Relaxed structures: Ra2MgSb2

In Ra2MgSb2, one Ra atom in 12 was replaced by K, Cs or Ba. All runs used one cell of 30 atoms, in which the atoms and the lattice relaxed.

Ra2MgSb2 (started in Ibam), relaxed in r2SCAN+rVV10:
{"group": "C2/c", "cell": {"a": 10.437, "b": 14.663, "c": 7.174, "beta": 133.42}, "sites": [["Mg", "4e", 0, 0, 0.75], ["Ra", "8f", 0.1871, 0.3584, 0.6871], ["Sb", "8f", 0.2085, 0.1106, 0.7085]]}

K substituting for Ra in Ra2MgSb2 (Ibam), 1 in 12, relaxed in r2SCAN:
30
Lattice="3.8241 7.382 -3.5814 -3.8074 7.3739 3.5827 7.6411 0.0099 14.3383" pbc="T T T"
Mg 3.805 7.367 -1.797
Sb 2.241 5.724 -0.04
Ra 1.508 9.493 0.02
Mg 3.757 7.259 1.832
Ra 2.459 12.708 3.523
Sb 1.553 1.58 3.598
K 1.395 5.238 3.584
Sb -2.271 5.757 3.561
Sb 5.485 5.766 3.585
Sb 2.268 9.036 3.585
Ra -1.396 9.449 3.624
Mg 3.758 7.305 5.321
Ra 2.331 2.093 7.122
Sb 5.394 9.006 7.149
Ra 6.202 5.319 7.17
Sb 2.277 5.755 7.218
Ra 1.431 9.492 7.162
Ra 5.283 12.676 7.169
Mg 3.831 7.402 8.973
Ra 5.229 2.116 10.747
Sb 9.868 9.043 10.747
Ra 9.092 5.294 10.762
Sb 5.437 5.783 10.774
Sb 2.25 9.03 10.768
Ra 6.229 9.491 10.758
Sb 6.062 13.164 10.751
Mg 3.846 7.393 12.56
Sb 5.439 9.017 14.344
Ra 6.28 5.324 14.397
Mg 3.826 7.409 16.13

K substituting for Ra in Ra2MgSb2 (Ibam), 1 in 12, relaxed in PBEsol (doubtful: it relaxed to a cell whose proportions differ from the given one's by over 8%):
30
Lattice="3.7713 7.2896 -3.5319 -3.7523 7.2799 3.5322 7.5373 0.0101 14.1428" pbc="T T T"
Mg 3.751 7.277 -1.773
Sb 2.193 5.631 -0.045
Ra 1.489 9.365 0.019
Mg 3.704 7.167 1.809
K 1.377 5.172 3.536
Sb -2.223 5.662 3.511
Sb 5.437 5.679 3.536
Sb 2.225 8.949 3.537
Ra 2.423 12.556 3.474
Sb 1.546 1.577 3.553
Ra -1.379 9.321 3.574
Mg 3.708 7.211 5.25
Ra 2.296 2.058 7.027
Sb 5.337 8.907 7.047
Ra 6.116 5.259 7.072
Sb 2.232 5.66 7.125
Ra 1.417 9.364 7.066
Ra 5.223 12.517 7.071
Mg 3.781 7.31 8.853
Ra 5.165 2.087 10.6
Ra 8.974 5.233 10.612
Sb 5.387 5.696 10.625
Sb 2.201 8.934 10.62
Sb 9.716 8.949 10.601
Ra 6.139 9.368 10.608
Sb 5.964 12.981 10.602
Mg 3.796 7.302 12.386
Sb 5.388 8.922 14.147
Ra 6.188 5.263 14.197
Mg 3.777 7.317 15.906

Cs substituting for Ra in Ra2MgSb2 (Ibam), 1 in 12, relaxed in r2SCAN:
30
Lattice="3.8299 7.415 -3.5889 -3.8257 7.4155 3.5944 7.6705 0.0075 14.3821" pbc="T T T"
Mg 3.799 7.399 -1.818
Sb 2.24 5.757 -0.068
Ra 1.481 9.499 0.014
Mg 3.795 7.278 1.819
Sb -2.406 5.748 3.546
Ra 2.464 12.753 3.54
Sb 1.63 1.463 3.587
Cs 1.347 5.213 3.617
Sb 5.517 5.797 3.605
Sb 2.313 9.096 3.58
Ra -1.411 9.487 3.623
Mg 3.798 7.359 5.353
Ra 2.358 2.09 7.146
Ra 6.211 5.357 7.202
Sb 5.417 9.067 7.182
Ra 1.476 9.54 7.19
Ra 5.303 12.751 7.202
Sb 2.323 5.805 7.286
Mg 3.862 7.468 9.029
Ra 5.244 2.146 10.78
Ra 9.106 5.316 10.788
Sb 5.45 5.832 10.826
Sb 2.267 9.1 10.811
Sb 9.895 9.11 10.789
Ra 6.244 9.564 10.803
Sb 6.047 13.251 10.778
Mg 3.844 7.446 12.604
Ra 6.268 5.36 14.428
Sb 5.444 9.058 14.399
Mg 3.794 7.459 16.173

Cs substituting for Ra in Ra2MgSb2 (Ibam), 1 in 12, relaxed in PBEsol (doubtful: it relaxed to a cell whose proportions differ from the given one's by over 8%):
30
Lattice="3.7734 7.319 -3.5384 -3.7702 7.3193 3.5424 7.5607 0.0056 14.1799" pbc="T T T"
Mg 3.744 7.305 -1.793
Sb 2.19 5.661 -0.069
Ra 1.464 9.369 0.014
Mg 3.734 7.185 1.795
Sb 1.622 1.465 3.541
Sb -2.349 5.652 3.496
Sb 2.263 9 3.531
Ra 2.419 12.595 3.49
Cs 1.336 5.152 3.565
Sb 5.461 5.707 3.554
Ra -1.391 9.355 3.57
Mg 3.74 7.26 5.278
Ra 2.317 2.055 7.047
Ra 6.115 5.291 7.101
Sb 5.352 8.962 7.076
Ra 1.457 9.41 7.089
Ra 5.235 12.585 7.101
Sb 2.269 5.705 7.184
Mg 3.804 7.369 8.903
Ra 5.173 2.113 10.629
Ra 8.981 5.249 10.633
Sb 9.736 9.007 10.637
Ra 6.15 9.435 10.65
Sb 5.942 13.061 10.625
Sb 5.393 5.74 10.672
Sb 2.212 8.998 10.657
Mg 3.789 7.352 12.425
Ra 6.171 5.295 14.22
Sb 5.389 8.959 14.195
Mg 3.744 7.363 15.943

Ba substituting for Ra in Ra2MgSb2 (Ibam), 1 in 12, relaxed in r2SCAN:
30
Lattice="3.8083 7.3577 -3.6024 -3.8062 7.3566 3.6026 7.6156 0.0013 14.4112" pbc="T T T"
Mg 3.816 7.364 -1.792
Sb 2.228 5.736 0.017
Ra 1.441 9.456 0.002
Mg 3.806 7.366 1.803
Sb 1.552 1.682 3.61
Ba 1.463 5.313 3.602
Sb 5.377 5.731 3.598
Sb -2.171 5.754 3.614
Sb 2.206 8.958 3.608
Ra -1.431 9.446 3.609
Ra 2.378 12.626 3.598
Mg 3.803 7.354 5.401
Ra 2.374 2.087 7.202
Ra 6.189 5.269 7.202
Sb 2.21 5.729 7.182
Sb 5.389 8.974 7.201
Ra 1.411 9.434 7.202
Ra 5.234 12.629 7.203
Mg 3.801 7.35 8.994
Ra 5.241 2.072 10.81
Ra 9.046 5.279 10.814
Sb 5.387 5.727 10.801
Sb 2.221 8.967 10.804
Sb 9.84 8.969 10.808
Ra 6.185 9.429 10.805
Sb 6.043 13.082 10.815
Mg 3.811 7.348 12.61
Ra 6.2 5.273 14.421
Sb 5.393 8.979 14.408
Mg 3.824 7.352 16.219

Ba substituting for Ra in Ra2MgSb2 (Ibam), 1 in 12, relaxed in PBEsol (doubtful: it relaxed to a cell whose proportions differ from the given one's by over 8%):
30
Lattice="3.7558 7.2606 -3.5546 -3.7529 7.2592 3.5547 7.5105 0.0016 14.2204" pbc="T T T"
Mg 3.764 7.266 -1.767
Sb 2.178 5.644 0.018
Ra 1.424 9.325 0.003
Mg 3.755 7.271 1.778
Sb 5.321 5.636 3.55
Sb 1.545 1.684 3.563
Ba 1.45 5.252 3.553
Sb -2.116 5.663 3.567
Sb 2.155 8.858 3.561
Ra -1.416 9.316 3.562
Ra 2.342 12.468 3.551
Mg 3.751 7.257 5.329
Ra 2.338 2.053 7.106
Ra 6.099 5.206 7.106
Sb 2.161 5.635 7.085
Sb 5.333 8.874 7.105
Ra 1.397 9.302 7.106
Ra 5.167 12.469 7.108
Mg 3.749 7.25 8.874
Ra 5.173 2.037 10.667
Ra 8.928 5.215 10.673
Sb 5.332 5.631 10.657
Sb 2.173 8.865 10.661
Sb 9.684 8.867 10.665
Ra 6.095 9.297 10.661
Sb 5.942 12.89 10.673
Mg 3.759 7.25 12.443
Ra 6.109 5.208 14.229
Sb 5.337 8.878 14.217
Mg 3.772 7.253 16.005

Ba substituting for Ra in Ra2MgSb2 (Ibam), 1 in 12, relaxed in r2SCAN+rVV10:
30
Lattice="3.7862 7.3181 -3.5813 -3.7825 7.3163 3.5815 7.5699 0.0021 14.3268" pbc="T T T"
Mg 3.794 7.324 -1.782
Sb 2.21 5.699 0.017
Ra 1.427 9.407 0.002
Mg 3.784 7.327 1.792
Sb 1.546 1.683 3.588
Ba 1.451 5.284 3.581
Sb -2.149 5.717 3.593
Sb 5.351 5.693 3.577
Sb 2.187 8.917 3.587
Ra -1.416 9.397 3.588
Ra 2.37 12.556 3.577
Mg 3.781 7.315 5.37
Sb 2.191 5.692 7.14
Ra 2.365 2.077 7.16
Ra 6.158 5.239 7.16
Sb 5.363 8.933 7.16
Ra 1.397 9.384 7.16
Ra 5.198 12.559 7.161
Mg 3.779 7.31 8.941
Ra 5.204 2.063 10.746
Sb 5.361 5.689 10.738
Sb 2.203 8.925 10.741
Sb 9.776 8.927 10.744
Ra 6.154 9.38 10.742
Ra 8.987 5.248 10.751
Sb 6.003 13.005 10.752
Mg 3.789 7.308 12.536
Ra 6.169 5.242 14.336
Sb 5.367 8.937 14.324
Mg 3.802 7.311 16.124
